Relaxed point defects in BaTi6O13 (P-1)

Each is one defect in a periodic cell, named by the atoms that it adds and removes. Nearby atoms may have rearranged, and its site needn't be the most stable one. Unless it was free, the lattice is the bulk crystal's, which may come from another functional.

Tl in place of one Ti atom (Ba6O78Ti35Tl, charge -1), loosely relaxed in r2SCAN:
120
Lattice="-4.865 1.95 9.3231 -6.4696 4.5914 -9.3515 -11.1079 -6.6415 -0.0006" pbc="T T T"
Ba -15.824 -1.628 -8.15
O -13.588 0.216 -8.031
Ti -8.534 2.633 -7.023
Ti -13.045 1.916 -6.811
O -7.8 4.26 -5.988
O -14.036 -1.546 -5.902
O -12.075 0.528 -5.89
O -7.293 1.463 -5.857
O -5.13 3.406 -5.83
O -16.966 -0.476 -5.668
O -9.951 2.384 -5.711
O -9.379 -0.389 -5.607
Ti -14.511 -2.887 -4.656
Ti -17.538 -2.128 -4.7
Tl -14.963 0.05 -4.704
Ti -10.589 0.773 -4.686
Ti -10.873 3.746 -4.668
Ti -7.557 0.004 -4.643
O -15.789 -1.846 -3.722
O -4.017 2.112 -3.654
O -18.457 -0.805 -3.621
O -10.927 -0.763 -3.597
O -11.476 2.143 -3.632
O -8.866 1.104 -3.526
O -14.155 3.025 -3.518
O -6.716 3.035 -3.513
O -13.064 -2.586 -3.414
O -6.201 0.264 -3.387
O -16.479 1.164 -3.449
O -9.414 4.004 -3.449
O -13.466 0.273 -3.231
Ti -11.985 -3.94 -2.609
Ti -8.356 2.646 -2.605
Ti -12.875 1.877 -2.292
Ti -5.438 1.934 -2.338
Ti -20.163 -1.092 -2.211
Ti -5.204 -1.022 -2.21
Ti -12.637 -1.047 -2.129
O -19.535 0.489 -1.404
O -4.581 0.554 -1.388
O -10.773 -4.811 -1.311
O -11.432 -2.294 -1.292
O -11.995 0.53 -1.28
O -14.604 1.791 -1.301
O -7.141 1.807 -1.311
O -7.843 4.339 -1.326
O -15.985 -3.349 -1.204
O -8.516 -3.305 -1.216
Ba -16.717 -0.53 -1.248
Ba -9.231 -0.494 -1.201
O -12.362 3.313 -1.19
O -13.225 -4.143 -1.097
O -6.582 -1.372 -1.084
O -17.076 2.452 -1.088
O -9.603 2.475 -1.103
O -14.042 -1.404 -1.018
O -10.422 5.216 -1.05
Ti -14.495 -3.107 -0.196
Ti -7.034 -3.05 -0.2
Ti -10.877 3.518 -0.197
Ti -11.559 -3.616 0.177
Ti -15.424 2.955 0.167
Ti -7.946 3.022 0.169
O -12.009 -5.318 1.029
O -15.87 1.297 1.035
O -8.38 1.319 1.013
O -12.828 -2.588 1.093
O -5.342 -2.488 1.066
O -9.208 4.048 1.081
O -10.064 -3.38 1.186
O -7.819 -1.825 1.21
Ba -13.203 0.42 1.213
Ba -5.709 0.458 1.178
O -13.933 3.206 1.171
O -6.445 3.229 1.176
O -14.592 -4.447 1.292
O -15.294 -1.924 1.283
O -17.812 -0.672 1.287
O -10.4 -0.582 1.332
O -10.972 2.19 1.296
O -11.686 4.706 1.281
O -2.92 -0.584 1.36
Ti -17.279 0.91 2.164
Ti -9.747 0.969 2.161
Ti -2.273 0.983 2.177
Ti -17.005 -2.039 2.295
Ti -9.535 -1.971 2.266
Ti -14.101 -2.763 2.579
Ti -10.507 3.827 2.579
O -16.236 -0.369 3.331
O -8.772 -0.273 3.34
O -13.062 -4.116 3.431
O -8.238 -2.864 3.4
O -9.402 2.5 3.415
O -15.757 -3.186 3.473
O -13.599 -1.211 3.491
O -6.081 -1.145 3.5
O -18.404 -2.295 3.622
O -10.947 -2.233 3.613
O -11.515 0.652 3.58
O -4.008 0.69 3.606
O -6.72 1.578 3.722
Ti -11.609 -3.861 4.649
Ti -14.907 -0.123 4.618
Ti -7.426 -0.104 4.634
Ti -7.937 2.752 4.615
Ti -11.879 -0.894 4.651
Ti -4.923 1.998 4.676
O -12.57 -2.492 5.648
O -13.096 0.29 5.569
O -5.607 0.327 5.594
O -8.319 1.214 5.711
O -17.339 -3.544 5.801
O -15.197 -1.581 5.82
O -10.435 -0.613 5.871
O -14.69 -4.401 5.963
Ti -9.344 -1.932 6.752
Ti -13.944 -2.731 6.997
O -8.864 -0.279 7.996
Ba -6.632 1.479 8.111

Tl in place of one Ti atom (Ba6O78Ti35Tl, charge +1), loosely relaxed in r2SCAN:
120
Lattice="-4.865 1.95 9.3231 -6.4696 4.5914 -9.3515 -11.1079 -6.6415 -0.0006" pbc="T T T"
Ba -15.754 -1.48 -8.059
O -13.547 0.207 -8.036
Ti -8.637 2.642 -6.947
Ti -13.074 1.843 -6.759
O -7.238 1.521 -5.998
O -7.725 4.253 -6.034
O -11.996 0.505 -5.931
O -14.731 1.43 -5.875
O -5.057 3.431 -5.852
O -9.974 2.399 -5.752
O -14.083 -1.328 -5.741
O -16.805 -0.433 -5.65
O -9.339 -0.388 -5.643
Ti -17.468 -2.098 -4.75
Ti -14.448 -2.858 -4.675
Ti -15.014 -0.022 -4.656
Ti -7.526 0.03 -4.733
Ti -10.567 0.744 -4.674
Ti -10.949 3.756 -4.649
O -15.693 -1.7 -3.773
O -18.336 -0.788 -3.678
O -11.531 2.083 -3.691
O -4.012 2.156 -3.668
O -10.938 -0.757 -3.627
O -16.317 1.084 -3.559
O -8.836 1.1 -3.597
O -6.662 3.064 -3.539
O -9.456 3.837 -3.483
O -13.033 -2.599 -3.444
O -13.676 0.218 -3.381
O -6.196 0.265 -3.431
Ti -11.939 -3.946 -2.606
Ti -8.264 2.592 -2.639
Ti -12.93 1.876 -2.363
Ti -5.396 1.928 -2.356
Tl -20.154 -1.075 -2.276
Ti -12.693 -1.068 -2.189
Ti -5.25 -1.026 -2.228
O -12.059 0.515 -1.386
O -4.573 0.539 -1.411
O -10.763 -4.754 -1.304
O -11.482 -2.259 -1.314
O -7.13 1.73 -1.337
O -14.627 1.784 -1.337
O -12.345 3.245 -1.273
O -7.726 4.205 -1.264
O -15.992 -3.358 -1.211
O -8.51 -3.164 -1.202
Ba -16.709 -0.529 -1.222
Ba -9.235 -0.5 -1.226
O -19.541 0.701 -1.248
O -13.224 -4.133 -1.105
O -14.069 -1.411 -1.053
O -17.088 2.447 -1.133
O -9.589 2.44 -1.143
O -6.568 -1.356 -1.037
Ti -14.501 -3.11 -0.2
Ti -6.99 -3.064 -0.178
Ti -10.904 3.241 -0.173
O -10.926 5.25 -0.21
Ti -15.388 2.995 0.141
Ti -11.576 -3.596 0.17
Ti -7.896 2.94 0.165
O -12.007 -5.289 1.027
O -8.392 1.239 1.012
O -15.833 1.294 0.999
O -12.841 -2.563 1.08
O -5.341 -2.526 1.078
O -13.881 3.27 1.114
O -9.196 3.929 1.075
O -11.522 4.803 1.084
O -10.063 -3.391 1.172
Ba -13.221 0.355 1.173
Ba -5.695 0.401 1.187
O -6.429 3.185 1.203
O -14.583 -4.437 1.305
O -15.3 -1.918 1.273
O -7.804 -1.878 1.309
O -17.847 -0.651 1.335
O -10.377 -0.659 1.348
O -11.013 2.103 1.306
O -2.921 -0.567 1.376
Ti -17.189 0.92 2.146
Ti -9.734 0.876 2.178
Ti -2.248 0.998 2.176
Ti -17.008 -2.044 2.272
Ti -9.506 -2.047 2.292
Ti -14.102 -2.779 2.573
Ti -10.337 3.811 2.586
O -16.231 -0.365 3.325
O -13.016 -4.111 3.426
O -8.781 -0.352 3.359
O -9.382 2.476 3.415
O -15.762 -3.165 3.46
O -13.587 -1.227 3.499
O -6.122 -1.181 3.526
O -18.416 -2.262 3.602
O -10.926 -2.229 3.618
O -11.484 0.645 3.55
O -4.009 0.681 3.634
O -6.739 1.571 3.721
Ti -11.546 -3.814 4.62
Ti -14.881 -0.124 4.59
Ti -7.442 -0.091 4.627
Ti -4.932 2.025 4.649
Ti -11.886 -0.878 4.65
Ti -7.9 2.764 4.655
O -13.069 0.317 5.538
O -5.6 0.344 5.626
O -12.494 -2.5 5.675
O -8.339 1.227 5.697
O -17.378 -3.523 5.787
O -15.173 -1.522 5.829
O -7.702 -1.546 5.822
O -14.778 -4.212 5.916
O -10.434 -0.617 5.865
Ti -9.356 -1.955 6.721
Ti -13.89 -2.607 7.055
O -8.878 -0.287 7.983
Ba -6.773 1.513 8.1

Tl in place of one Ti atom (Ba6O78Ti35Tl, charge +3), loosely relaxed in r2SCAN:
120
Lattice="-4.865 1.95 9.3231 -6.4696 4.5914 -9.3515 -11.1079 -6.6415 -0.0006" pbc="T T T"
O -13.619 0.126 -8.116
Ba -15.997 -1.52 -8.004
Ti -8.536 2.612 -7.036
Ti -13.133 1.92 -6.816
O -12.06 0.526 -5.979
O -7.741 4.314 -5.977
O -14.123 -1.328 -5.795
O -7.304 1.465 -5.835
O -9.962 2.362 -5.753
O -5.132 3.431 -5.784
O -9.394 -0.4 -5.674
O -16.851 -0.423 -5.611
Ti -14.502 -2.84 -4.729
Ti -17.514 -2.12 -4.698
Ti -15.001 0.011 -4.676
Ti -7.548 -0.01 -4.679
Ti -10.641 0.798 -4.712
Ti -10.882 3.736 -4.748
O -15.696 -1.663 -3.788
O -11.025 -0.759 -3.714
O -11.531 2.117 -3.708
O -16.294 1.152 -3.608
O -4.034 2.163 -3.649
O -9.364 3.807 -3.584
O -13.098 -2.571 -3.465
O -18.35 -0.731 -3.548
O -8.928 0.99 -3.519
O -13.701 0.242 -3.375
O -6.26 0.304 -3.373
O -6.721 3.123 -3.448
Ti -8.359 2.485 -2.69
Ti -12.155 -3.946 -2.593
Tl -20.132 -1.083 -2.371
Ti -12.895 1.95 -2.317
Ti -5.408 1.981 -2.316
Ti -12.656 -1.027 -2.235
Ti -5.269 -1.001 -2.217
O -10.786 -4.762 -1.393
O -11.486 -2.274 -1.352
Ba -16.378 -0.425 -1.358
O -12.008 0.544 -1.432
O -4.619 0.564 -1.389
O -14.587 1.825 -1.34
O -7.141 1.926 -1.279
O -8.502 -3.47 -1.225
O -15.97 -3.292 -1.222
Ba -9.269 -0.611 -1.189
O -17.068 2.407 -1.166
O -12.283 3.305 -1.227
O -13.265 -4.156 -1.104
O -6.628 -1.409 -1.087
O -9.456 2.764 -1.134
O -13.982 -1.411 -1.03
O -10.462 5.388 -0.854
O -18.546 -1.914 -0.74
Ti -7.02 -3.134 -0.254
Ti -14.524 -3.073 -0.162
Ti -10.842 3.668 -0.172
O -18.721 -0.699 0.039
Ti -11.572 -3.595 0.136
Ti -15.421 2.996 0.129
Ti -7.98 2.852 0.294
O -12.035 -5.286 0.987
O -8.409 1.222 1.039
O -15.86 1.306 0.995
O -12.828 -2.566 1.08
O -5.392 -2.549 1.056
Ba -13.178 0.413 1.131
O -13.92 3.232 1.122
O -10.093 -3.372 1.15
O -7.857 -1.901 1.248
O -17.851 -0.719 1.212
Ba -5.667 0.397 1.168
O -9.196 3.999 1.174
O -14.579 -4.431 1.309
O -15.302 -1.936 1.277
O -10.956 2.172 1.291
O -6.431 3.117 1.259
O -11.671 4.7 1.325
O -10.43 -0.634 1.359
O -2.91 -0.583 1.384
Ti -17.24 1.028 2.132
Ti -9.856 0.933 2.196
Ti -2.262 0.99 2.175
Ti -9.552 -2.016 2.291
Ti -16.947 -2.217 2.355
Ti -14.041 -2.782 2.563
Ti -10.476 3.813 2.609
O -16.347 -0.388 3.213
O -13.012 -4.117 3.433
O -8.287 -3.146 3.44
O -8.794 -0.363 3.352
O -9.432 2.456 3.449
O -15.758 -3.189 3.457
O -13.633 -1.209 3.482
O -6.118 -1.162 3.483
O -18.44 -2.267 3.601
O -10.977 -2.221 3.608
O -11.516 0.64 3.57
O -4.005 0.702 3.605
O -6.74 1.582 3.729
Ti -14.962 -0.036 4.429
Ti -11.525 -3.797 4.608
Ti -7.461 -0.07 4.588
Ti -11.935 -0.885 4.684
Ti -4.999 1.966 4.675
Ti -7.992 2.771 4.652
O -13.144 0.27 5.549
O -5.536 0.349 5.604
O -12.529 -2.502 5.684
O -15.323 -1.453 5.737
O -8.353 1.227 5.698
O -17.388 -3.549 5.783
O -7.662 -1.508 5.826
O -14.706 -4.128 5.867
O -10.451 -0.594 5.853
Ti -14.182 -2.45 6.701
Ti -9.326 -1.885 6.685
O -8.901 -0.267 7.977
Ba -6.694 1.486 8.114

Tl in place of one Ti atom (Ba6O78Ti35Tl, atomic moments summing to 0.9 μB), loosely relaxed in r2SCAN:
120
Lattice="-4.865 1.95 9.3231 -6.4696 4.5914 -9.3515 -11.1079 -6.6415 -0.0006" pbc="T T T"
Ba -15.819 -1.64 -8.153
O -13.576 0.215 -8.029
Ti -8.548 2.617 -7.037
Ti -13.029 1.907 -6.817
O -7.82 4.263 -5.997
O -14.053 -1.536 -5.896
O -12.075 0.524 -5.884
O -7.296 1.467 -5.855
O -5.136 3.406 -5.817
O -9.953 2.383 -5.716
O -16.898 -0.533 -5.61
O -9.377 -0.388 -5.602
Ti -14.449 -2.94 -4.743
Ti -17.612 -2.168 -4.715
Tl -14.956 0.07 -4.69
Ti -10.585 0.772 -4.679
Ti -10.865 3.75 -4.67
Ti -7.562 0.014 -4.634
O -15.823 -1.788 -3.729
O -4.022 2.146 -3.669
O -18.474 -0.808 -3.622
O -10.927 -0.767 -3.595
O -11.474 2.147 -3.634
O -8.863 1.107 -3.522
O -14.158 3.019 -3.521
O -6.708 3.039 -3.508
O -9.407 4.002 -3.454
O -13.083 -2.583 -3.429
O -6.198 0.27 -3.386
O -16.489 1.158 -3.44
O -13.466 0.274 -3.237
Ti -12 -3.933 -2.615
Ti -8.365 2.648 -2.583
Ti -12.871 1.887 -2.293
Ti -5.437 1.933 -2.337
Ti -20.172 -1.09 -2.214
Ti -5.208 -1.023 -2.204
Ti -12.63 -1.046 -2.134
O -19.544 0.491 -1.402
O -4.579 0.56 -1.39
O -10.783 -4.816 -1.31
O -11.439 -2.301 -1.299
O -11.995 0.531 -1.292
O -14.605 1.793 -1.304
O -7.131 1.815 -1.308
O -7.849 4.34 -1.324
O -15.977 -3.31 -1.246
O -8.524 -3.305 -1.209
Ba -16.731 -0.501 -1.22
Ba -9.232 -0.497 -1.198
O -12.362 3.313 -1.188
O -13.229 -4.142 -1.1
O -6.583 -1.374 -1.077
O -17.078 2.45 -1.086
O -9.6 2.475 -1.097
O -14.039 -1.397 -1.023
O -10.424 5.212 -1.048
Ti -14.496 -3.096 -0.213
Ti -7.037 -3.051 -0.197
Ti -10.882 3.522 -0.189
Ti -11.559 -3.622 0.18
Ti -15.424 2.946 0.163
Ti -7.946 3.033 0.177
O -12.008 -5.32 1.03
O -15.867 1.29 1.031
O -8.375 1.325 1.014
O -12.826 -2.584 1.087
O -5.337 -2.49 1.066
O -9.207 4.052 1.088
O -10.068 -3.391 1.197
O -7.819 -1.832 1.217
Ba -13.193 0.417 1.208
Ba -5.718 0.455 1.173
O -13.93 3.192 1.166
O -6.429 3.235 1.165
O -14.592 -4.439 1.284
O -15.28 -1.913 1.28
O -17.815 -0.668 1.301
O -10.396 -0.586 1.338
O -10.967 2.189 1.3
O -11.687 4.701 1.283
O -2.923 -0.591 1.351
Ti -17.265 0.912 2.169
Ti -9.738 0.971 2.16
Ti -2.293 0.986 2.156
Ti -16.965 -2.043 2.271
Ti -9.539 -1.976 2.268
Ti -14.077 -2.767 2.578
Ti -10.51 3.823 2.586
O -16.232 -0.369 3.333
O -8.769 -0.279 3.344
O -13.017 -4.125 3.418
O -8.23 -2.874 3.398
O -9.401 2.499 3.421
O -15.742 -3.183 3.465
O -13.588 -1.217 3.495
O -6.082 -1.144 3.499
O -18.396 -2.296 3.607
O -10.94 -2.248 3.628
O -11.508 0.657 3.578
O -4.005 0.697 3.6
O -6.728 1.585 3.723
Ti -11.86 -0.87 4.63
Ti -14.899 -0.123 4.621
Ti -7.413 -0.124 4.62
Ti -7.95 2.716 4.643
Ti -11.645 -3.829 4.722
Ti -4.925 2.002 4.671
O -13.088 0.288 5.566
O -5.605 0.328 5.586
O -12.571 -2.497 5.657
O -8.323 1.209 5.717
O -17.349 -3.539 5.795
O -15.203 -1.582 5.823
O -10.436 -0.61 5.874
O -14.696 -4.399 5.961
Ti -9.346 -1.924 6.757
Ti -13.972 -2.726 7.019
O -8.869 -0.282 7.992
Ba -6.632 1.477 8.107

Tl in place of one Ti atom (Ba6O78Ti35Tl, charge +2, atomic moments summing to 0.9 μB), loosely relaxed in r2SCAN:
120
Lattice="-4.865 1.95 9.3231 -6.4696 4.5914 -9.3515 -11.1079 -6.6415 -0.0006" pbc="T T T"
Ba -15.914 -1.654 -8.132
Ti -8.545 2.613 -7.057
Tl -12.848 1.868 -6.468
O -7.763 4.26 -5.991
O -7.274 1.469 -5.865
O -14.085 -1.309 -5.834
O -5.106 3.423 -5.837
O -11.856 0.202 -5.745
O -9.968 2.393 -5.716
O -16.875 -0.456 -5.603
O -9.283 -0.409 -5.568
Ti -17.516 -2.115 -4.756
Ti -14.495 -2.867 -4.67
Ti -7.479 0.026 -4.676
Ti -15.06 -0.015 -4.644
Ti -10.423 0.792 -4.609
Ti -10.817 3.819 -4.65
O -15.683 -1.692 -3.781
O -11.525 2.135 -3.713
O -3.997 2.206 -3.664
O -18.439 -0.82 -3.591
O -16.34 1.074 -3.56
O -13.032 -2.577 -3.47
O -10.859 -0.77 -3.536
O -8.798 1.126 -3.514
O -6.658 3.088 -3.506
O -13.676 0.244 -3.41
O -6.12 0.32 -3.432
O -9.392 4.016 -3.415
Ti -11.988 -3.923 -2.585
Ti -8.285 2.694 -2.601
Ti -12.884 1.9 -2.36
Ti -5.068 -0.935 -2.313
Ti -5.418 1.982 -2.338
Ti -20.169 -1.08 -2.165
Ti -12.711 -1.057 -2.198
O -8.477 -3.199 -1.371
O -12.062 0.528 -1.397
O -4.496 0.592 -1.425
O -10.766 -4.776 -1.273
O -11.51 -2.269 -1.313
O -19.556 0.495 -1.326
O -14.616 1.786 -1.332
O -7.104 1.824 -1.322
O -7.843 4.328 -1.304
O -15.993 -3.309 -1.202
O -6.591 -1.134 -1.18
Ba -16.747 -0.527 -1.194
Ba -9.318 -0.438 -1.213
O -17.087 2.31 -1.234
O -12.361 3.269 -1.228
O -13.247 -4.134 -1.099
O -9.585 2.461 -1.098
O -14.073 -1.388 -1.048
O -10.429 5.189 -1.027
Ti -6.819 -2.864 -0.65
Ti -14.505 -3.086 -0.187
Ti -10.881 3.482 -0.206
Ti -11.611 -3.615 0.184
Ti -15.461 2.831 0.154
Ti -7.974 2.983 0.16
O -5.475 -2.56 0.865
O -12.045 -5.329 1.019
O -7.73 -3.677 0.977
O -8.063 -2.335 1.026
O -8.372 1.258 1
O -12.872 -2.545 1.085
Ba -5.634 0.496 1.129
O -16.043 1.286 1.069
O -9.214 4.019 1.084
Ba -13.17 0.381 1.215
O -6.442 3.136 1.155
O -14.002 3.176 1.173
O -14.586 -4.439 1.31
O -10.215 -3.404 1.289
O -15.317 -1.929 1.291
O -10.949 2.138 1.298
O -11.696 4.66 1.273
O -17.854 -0.724 1.407
O -10.366 -0.652 1.374
O -2.932 -0.594 1.385
Ti -9.723 0.927 2.164
Ti -2.287 0.996 2.201
Ti -17 -2.191 2.268
Ti -9.691 -2.048 2.46
Ti -17.138 0.651 2.456
Ti -14.079 -2.758 2.603
Ti -10.477 3.808 2.575
O -8.695 -0.419 3.294
O -13.016 -4.103 3.431
O -16.177 -0.505 3.412
O -9.387 2.478 3.413
O -15.746 -3.197 3.477
O -8.424 -3.17 3.491
O -13.578 -1.221 3.546
O -5.981 -0.825 3.483
O -18.42 -2.264 3.615
O -11.473 0.624 3.617
O -11.021 -2.244 3.669
O -3.926 0.752 3.667
O -6.72 1.649 3.743
Ti -7.376 -0.04 4.607
Ti -7.929 2.804 4.613
Ti -11.621 -3.898 4.734
Ti -11.92 -0.891 4.716
Ti -4.909 2.033 4.733
Ti -14.806 -0.113 4.756
O -13.073 0.296 5.633
O -5.58 0.375 5.631
O -12.523 -2.523 5.703
O -8.331 1.241 5.702
O -17.341 -3.521 5.821
O -15.178 -1.595 5.849
O -7.662 -1.532 5.785
O -10.442 -0.628 5.887
O -14.666 -4.382 6.006
Ti -9.301 -1.943 6.671
Ti -13.949 -2.73 7.048
O -8.938 -0.309 7.965
Ba -6.613 1.485 8.135
